Relaxed structures: Im-3m Nb(110) on I222 Ag2BaSnSe4(010)

8 cells of Nb(110) on 1 of Ag2BaSnSe4(010), with [3-31] along [100]; the film is strained by +0.9% and −3.8% in the plane and +2.4% along its normal. The learned potential PET-MAD placed the film on the substrate, for up to three pairs of terminations. DFT then relaxed up to 6 Å on each side of the interface, with the rest of the substrate held and the rest of the film rigid, and the same atoms of each slab alone.

The interface (Ag12Ba6Nb40Se24Sn6), relaxed in r2SCAN+rVV10:
88
Lattice="7.139 0 0 0 8.3494 0 0 0 46.08" pbc="T T F"
Se 5.75 1.61 6.608
Se 1.395 6.733 6.614
Sn 0.005 0.002 7.973
Ag 3.738 1.453 8.149
Ag 3.413 6.893 8.147
Ba 0.001 4.172 8.259
Se 1.546 1.433 9.47
Se 5.599 6.924 9.476
Se 5.044 2.707 10.43
Se 2.097 5.639 10.43
Ba 3.57 0 11.886
Ag 0 2.683 11.886
Sn 3.57 4.175 11.886
Ag 0 5.667 11.886
Se 2.105 2.722 13.364
Se 5.034 5.627 13.364
Se 5.674 1.453 14.146
Se 1.465 6.897 14.146
Sn 0 0 15.625
Ag 3.57 1.492 15.625
Ba 0 4.175 15.625
Ag 3.57 6.858 15.625
Se 1.465 1.453 17.103
Se 5.674 6.897 17.103
Se 5.034 2.722 17.886
Se 2.105 5.627 17.886
Ba 3.57 0 19.364
Ag 0 2.683 19.364
Sn 3.57 4.175 19.364
Ag 0 5.667 19.364
Se 2.105 2.722 20.843
Se 5.034 5.627 20.843
Se 5.674 1.453 21.625
Se 1.465 6.897 21.625
Ag 3.535 1.536 23.039
Ag 3.606 6.812 23.044
Sn 0.009 0.007 23.098
Ba 0.009 4.178 23.144
Se 1.436 1.532 24.518
Se 5.723 6.824 24.506
Se 5.045 2.877 25.533
Se 2.173 5.508 25.5
Ba 3.602 0.02 26.369
Sn 3.632 4.236 27.32
Ag 6.341 3.033 27.765
Ag 0.95 5.457 27.772
Se 1.787 1.933 28.188
Se 5.543 6.575 28.193
Nb 4.129 2.676 29.979
Nb 3.243 5.848 29.972
Nb 6.832 1.636 30.137
Nb 1.424 3.761 30.079
Nb 5.948 4.756 30.079
Nb 0.541 6.889 30.138
Nb 2.361 0.479 30.223
Nb 5.015 8.045 30.223
Nb 6.39 3.209 32.448
Nb 3.689 4.258 32.396
Nb 0.987 5.312 32.445
Nb 0.117 0.084 32.516
Nb 4.554 1.167 32.518
Nb 1.907 2.181 32.487
Nb 5.467 6.338 32.485
Nb 2.825 7.355 32.516
Nb 2.349 0.605 34.842
Nb 6.811 1.649 34.842
Nb 4.134 2.693 34.842
Nb 1.457 3.736 34.842
Nb 5.919 4.78 34.842
Nb 3.242 5.824 34.842
Nb 0.565 6.867 34.842
Nb 5.027 7.911 34.842
Nb 0.117 0.084 37.231
Nb 4.579 1.128 37.231
Nb 1.901 2.171 37.231
Nb 6.363 3.215 37.231
Nb 3.686 4.259 37.231
Nb 1.009 5.302 37.231
Nb 5.471 6.346 37.231
Nb 2.794 7.39 37.231
Nb 2.346 0.608 39.5
Nb 6.808 1.652 39.5
Nb 4.131 2.696 39.5
Nb 1.454 3.739 39.5
Nb 5.916 4.783 39.5
Nb 3.239 5.827 39.5
Nb 0.562 6.87 39.5
Nb 5.024 7.914 39.5

The strained slab of Im-3m Nb(110) alone (Nb40), relaxed in r2SCAN+rVV10:
40
Lattice="7.139 0 0 0 8.3494 0 0 0 22.4" pbc="T T F"
Nb 2.373 0.623 6.513
Nb 6.835 1.667 6.513
Nb 4.158 2.71 6.513
Nb 1.481 3.754 6.513
Nb 5.942 4.798 6.513
Nb 3.265 5.841 6.513
Nb 0.588 6.885 6.513
Nb 5.05 7.929 6.513
Nb 0.142 0.102 8.835
Nb 4.604 1.145 8.835
Nb 1.927 2.189 8.835
Nb 6.389 3.233 8.835
Nb 3.712 4.276 8.835
Nb 1.035 5.32 8.835
Nb 5.496 6.364 8.835
Nb 2.819 7.407 8.835
Nb 2.372 0.624 11.199
Nb 6.834 1.667 11.199
Nb 4.157 2.711 11.199
Nb 1.48 3.755 11.199
Nb 5.942 4.798 11.199
Nb 3.264 5.842 11.199
Nb 0.587 6.886 11.199
Nb 5.049 7.929 11.199
Nb 0.139 0.102 13.588
Nb 4.601 1.146 13.588
Nb 1.924 2.189 13.588
Nb 6.386 3.233 13.588
Nb 3.709 4.277 13.588
Nb 1.032 5.321 13.588
Nb 5.494 6.364 13.588
Nb 2.816 7.408 13.588
Nb 2.369 0.626 15.857
Nb 6.831 1.67 15.857
Nb 4.154 2.714 15.857
Nb 1.477 3.757 15.857
Nb 5.939 4.801 15.857
Nb 3.262 5.845 15.857
Nb 0.585 6.888 15.857
Nb 5.046 7.932 15.857
